Relaxed structures: I41/a NbO2(100) on P42/mnm SnO2(101)

1 cell of NbO2(100) on 3 of SnO2(101), with [001] along [10-1]; the film is strained by +4.2% and −4.2% in the plane and +0.6% along its normal. The learned potential PET-MAD placed the film on the substrate, for up to three pairs of terminations. DFT then relaxed up to 6 Å on each side of the interface, with the rest of the substrate held and the rest of the film rigid, and the same atoms of each slab alone.

The strained slab of I41/a NbO2(100) alone (64 Nb and 128 O atoms), relaxed in r2SCAN+rVV10:
192
Lattice="0 5.7317 0 -14.2559 0 0 0 0 40.32" pbc="T T F"
O -9.53 1.74 6.7
O -2.401 1.76 6.703
O -9.536 4.64 6.713
O -2.41 4.599 6.716
O -7.335 0.313 7.849
O -4.601 0.31 7.849
O -0.346 0.294 7.843
O -11.728 3.192 7.842
O -7.478 3.208 7.845
O -0.204 3.188 7.845
O -11.591 0.3 7.858
Nb -2.642 0.321 7.886
Nb -9.765 3.183 7.877
O -4.464 3.202 7.858
Nb -9.288 0.333 7.955
Nb -2.158 3.172 7.951
Nb -13.093 1.598 8.137
Nb -5.968 1.904 8.136
Nb -5.97 4.484 8.281
Nb -13.095 4.748 8.28
O -9.536 1.767 9.347
O -2.406 1.74 9.352
O -9.532 4.615 9.364
O -2.396 4.619 9.365
O -13.104 1.747 9.99
O -5.978 1.75 9.99
O -13.103 4.636 10.119
O -5.976 4.591 10.121
O -8.079 0.332 11.439
O -0.948 3.175 11.446
O -11.014 0.329 11.479
O -4.007 0.333 11.463
O -0.815 0.334 11.489
O -11.131 3.171 11.46
O -7.946 3.176 11.481
O -3.89 3.182 11.479
Nb -9.548 4.474 11.454
Nb -2.421 4.766 11.458
Nb -6.102 0.42 11.567
Nb -13.003 0.452 11.595
Nb -2.418 1.642 11.648
Nb -5.873 3.04 11.595
Nb -13.229 3.077 11.568
Nb -9.543 1.865 11.655
O -13.11 4.599 12.942
O -5.993 4.619 12.936
O -5.988 1.688 13.106
O -13.109 1.804 13.1
O -9.517 4.686 13.448
O -2.386 4.577 13.455
O -9.508 1.757 13.619
O -2.404 1.776 13.615
Nb -5.945 4.471 14.874
Nb -13.053 4.8 14.88
Nb -9.352 0.205 15.01
Nb -2.521 0.192 15.006
O -7.422 0.321 14.996
O -4.462 0.319 14.991
O -11.488 0.358 14.992
O -0.41 0.352 14.995
O -11.578 3.221 14.982
O -7.535 3.182 14.996
O -4.363 3.187 14.997
O -0.285 3.209 14.99
Nb -9.629 3.335 15.009
Nb -2.21 3.315 15.011
Nb -13.069 1.637 15.095
Nb -5.932 1.904 15.094
O -9.525 1.754 16.394
O -2.394 1.776 16.395
O -2.38 4.584 16.56
O -9.53 4.683 16.569
O -13.095 4.561 16.871
O -5.997 4.662 16.877
O -5.987 1.731 17.04
O -13.103 1.753 17.045
Nb -2.452 1.591 18.345
Nb -9.571 1.865 18.344
Nb -13.016 0.172 18.43
Nb -6.178 0.196 18.427
O -4.015 0.325 18.44
O -0.841 0.33 18.441
O -11.145 3.156 18.445
O -7.966 3.164 18.445
O -3.92 3.189 18.445
O -0.961 3.187 18.439
Nb -13.294 3.298 18.425
Nb -5.869 3.322 18.43
O -11.06 0.295 18.456
O -8.096 0.302 18.452
Nb -9.586 4.435 18.558
Nb -2.439 4.755 18.563
O -5.982 1.733 19.824
O -13.121 1.754 19.818
O -13.116 4.554 19.988
O -5.981 4.67 19.982
O -9.514 1.711 20.337
O -2.389 1.82 20.33
O -9.531 4.641 20.497
O -2.381 4.622 20.501
Nb -13.073 1.605 21.756
Nb -5.925 1.934 21.763
O -11.491 0.321 21.879
O -7.413 0.343 21.872
O -0.407 0.317 21.878
Nb -9.338 0.449 21.893
O -4.45 0.355 21.864
Nb -2.501 0.469 21.891
Nb -9.649 3.058 21.888
Nb -2.224 3.071 21.892
O -11.59 3.184 21.873
O -7.538 3.218 21.877
O -4.36 3.224 21.874
O -0.294 3.187 21.878
Nb -5.941 4.503 21.977
Nb -13.06 4.769 21.976
O -9.522 4.642 23.277
O -2.397 4.62 23.276
O -9.508 1.718 23.442
O -2.402 1.818 23.451
O -5.968 1.695 23.753
O -13.125 1.796 23.759
O -13.115 4.597 23.922
O -5.975 4.619 23.927
Nb -9.58 4.457 25.227
Nb -2.443 4.73 25.226
O -11.048 0.323 25.327
O -8.089 0.321 25.321
O -4.017 0.29 25.327
O -0.838 0.298 25.328
Nb -6.166 0.432 25.308
Nb -12.997 0.457 25.312
Nb -5.888 3.038 25.312
Nb -13.306 3.062 25.309
O -11.143 3.19 25.322
O -7.969 3.196 25.323
O -3.932 3.161 25.338
O -0.968 3.168 25.334
Nb -2.458 1.57 25.441
Nb -9.567 1.889 25.445
O -13.11 4.599 26.706
O -5.993 4.619 26.701
O -5.988 1.688 26.87
O -13.109 1.804 26.864
O -2.386 4.577 27.219
O -9.517 4.686 27.212
O -9.508 1.757 27.383
O -2.404 1.776 27.379
Nb -9.394 0.204 28.73
Nb -2.476 0.168 28.743
Nb -2.265 3.314 28.731
Nb -9.602 3.357 28.741
Nb -5.945 4.514 28.654
Nb -13.072 4.732 28.665
O -11.486 0.326 28.837
O -0.416 0.327 28.843
Nb -13.068 1.605 28.847
O -7.542 3.197 28.848
O -4.362 3.198 28.84
O -7.383 0.316 28.879
O -4.501 0.307 28.866
Nb -5.942 1.907 28.851
O -11.625 3.207 28.867
O -0.256 3.196 28.877
O -9.518 1.762 30.169
O -2.397 1.759 30.168
O -2.382 4.538 30.341
O -9.505 4.716 30.339
O -13.093 1.75 30.981
O -5.975 1.77 30.984
O -13.094 4.648 30.994
O -5.96 4.61 31.001
Nb -2.407 1.629 32.002
Nb -9.538 1.898 32.001
Nb -9.537 4.433 32.174
Nb -2.408 4.827 32.174
Nb -6.256 0.319 32.382
Nb -13.38 3.202 32.371
Nb -12.831 0.326 32.46
O -10.892 0.338 32.522
O -8.182 0.335 32.505
O -11.027 3.15 32.545
Nb -5.698 3.198 32.455
O -3.763 3.193 32.52
O -1.051 3.195 32.5
O -3.893 0.379 32.556
O -0.921 0.381 32.574
O -8.054 3.147 32.577
O -5.97 1.741 33.628
O -13.098 1.784 33.629
O -13.102 4.61 33.637
O -5.977 4.638 33.642
